Relaxed structures from a DFT study of interstitial H in amorphous In-Ga-Zn oxide (In:Ga:Zn = 1:1:4)

They can include metastable forms and reference structures, such as a clean host or a free molecule. Learned potentials proposed many of the starting structures, and made any amorphous part.

A periodic cell (Ga12HIn12O84Zn48, charge -1), relaxed in HSE06:
157
Lattice="12.5053 0 0 0 12.5053 0 0 0 12.5053" pbc="T T T"
O 0.468 7.814 0.174
O 1.27 1.851 0.286
Zn 11.082 7.419 0.372
Ga 3.668 5.185 0.54
Zn 3.516 8.512 0.486
O 5.321 11.044 0.501
In 7.857 5.374 0.589
O 9.959 5.753 0.577
O 5.457 8.06 0.744
Zn 6.703 9.689 0.716
O 1.775 5.224 0.946
O 5.996 2.762 1.085
Ga 7.51 1.745 1.216
O 0.483 11.203 1.162
O 10.289 12.487 1.294
Zn 1.189 3.454 1.394
Zn 0.824 9.336 1.448
In 10.779 1.981 1.538
Zn 1.419 0.389 1.615
O 8.861 2.923 1.696
O 3.285 0.662 2.022
Zn 1.155 6.69 2.07
O 2.396 8.353 2.064
In 5.053 12.169 2.132
O 11.863 3.648 2.312
O 4.311 5.236 2.323
Zn 10.708 5.195 2.339
O 7.119 5.857 2.421
O 11.698 6.882 2.363
Zn 5.497 6.968 2.379
Zn 5.91 4.093 2.477
O 6.949 0.604 2.633
O 7.155 9.619 2.57
O 12.442 0.989 2.835
In 11.43 11.616 2.915
O 12.111 9.542 3.24
O 2.012 3.203 3.338
Zn 8.751 3.296 3.653
O 9.294 8.022 3.745
Ga 11.13 7.998 3.691
Zn 2.97 1.494 3.759
Ga 8.51 9.691 3.787
O 9.572 11.156 3.806
Zn 8.544 0.258 3.922
Zn 3.131 4.747 3.861
Zn 2.988 8.057 3.872
O 4.921 11.253 3.946
O 9.848 1.723 4.008
O 6.851 3.338 3.979
O 9.627 5.009 3.975
O 1.869 6.319 3.983
Zn 8.196 6.335 3.999
O 4.945 7.839 4.045
Zn 5.813 9.581 4.037
In 0.088 2.837 4.069
Zn 6.159 1.521 4.278
O 4.456 2.139 4.767
O 2.317 0.104 5.013
Zn 0.579 9.85 5.017
O 11.899 7.392 5.24
O 2.493 9.376 5.174
O 12.051 11.559 5.17
O 7.405 9.9 5.33
Zn 3.515 11.093 5.251
O 12.235 4.494 5.424
Ga 0.664 6.08 5.359
O 7.34 0.628 5.548
Zn 5.891 4.076 5.5
O 4.178 5.1 5.518
O 6.92 5.846 5.472
Zn 10.29 4.859 5.835
Zn 5.152 6.881 5.774
Ga 0.762 0.236 5.939
Zn 10.367 1.683 5.872
O 12.338 1.857 5.865
O 9.941 9.331 6.388
Zn 10.561 11.172 6.476
Zn 4.116 1.991 6.613
In 6.585 11.591 6.683
O 9.482 3.245 6.759
O 4.771 10.651 6.799
Ga 8.253 9.089 6.896
O 0.486 9.392 6.919
Zn 2.997 4.768 7.035
O 9.529 6.226 6.994
O 1.628 6.309 6.95
Zn 11.42 8.243 6.967
O 9.666 0.338 7.056
O 6.014 2.889 7.058
O 2.273 2.968 7.091
Ga 7.714 6.093 7.125
In 2.356 8.529 7.231
Zn 0.3 3.224 7.327
O 7.043 7.797 7.281
In 7.872 1.794 7.417
O 4.289 7.718 7.356
O 1.044 0.06 7.718
O 3.954 0.831 8.126
H 12.426 4.757 8.065
O 7.394 10.22 8.081
Zn 0.627 10.798 8.403
O 11.178 11.01 8.376
Zn 3.84 11.438 8.36
O 6.806 0.281 8.493
Zn 2.122 1.443 8.456
O 7.073 5.168 8.534
In 5.631 9.004 8.455
Zn 10.175 3.478 8.646
O 2.513 10.135 8.645
Zn 5.607 3.92 8.678
O 11.837 7.426 8.681
O 3.855 4.803 8.848
Ga 0.728 6.234 8.767
Zn 10.108 6.663 8.849
O 11.743 2.287 8.87
In 10.483 0.389 9.076
O 8.987 1.993 9.247
Zn 3.86 6.703 9.192
O 2.086 7.523 9.27
O 9.204 8.333 9.374
Zn 5.279 0.958 9.588
O 9.951 5.02 9.806
O 5.234 10.741 9.759
Zn 7.419 11.148 9.869
O 5.312 7.633 10
In 10.714 9.713 9.965
O 1.944 2.26 10.155
O 6 2.686 10.15
Zn 2.626 4.089 10.215
Zn 7.975 5.312 10.15
O 1.046 5.239 10.323
Zn 1.96 9.192 10.327
O 9.329 11.451 10.334
O 0.216 10.096 10.456
Zn 7.864 2.206 10.764
In 0.029 2.14 10.901
O 11.579 0.291 10.978
O 4.121 0.385 11.112
Ga 8.503 8.405 11.111
O 7.349 9.751 11.418
Ga 4.404 11.094 11.408
O 7.608 6.829 11.492
O 8.144 4.002 11.584
Zn 10.183 4.391 11.643
Zn 1.454 6.455 11.742
Ga 5.595 7.036 11.681
Zn 5.534 3.417 11.841
O 3.041 9.899 11.752
Zn 0.027 11.392 11.836
Zn 2.995 1.709 11.873
O 10.148 8.765 11.883
O 3.561 3.659 11.951
O 3.469 6.731 11.979
Zn 9.548 12.277 12.055
O 7.939 0.9 12.167
O 11.18 2.925 12.184
O 5.675 5.328 12.421
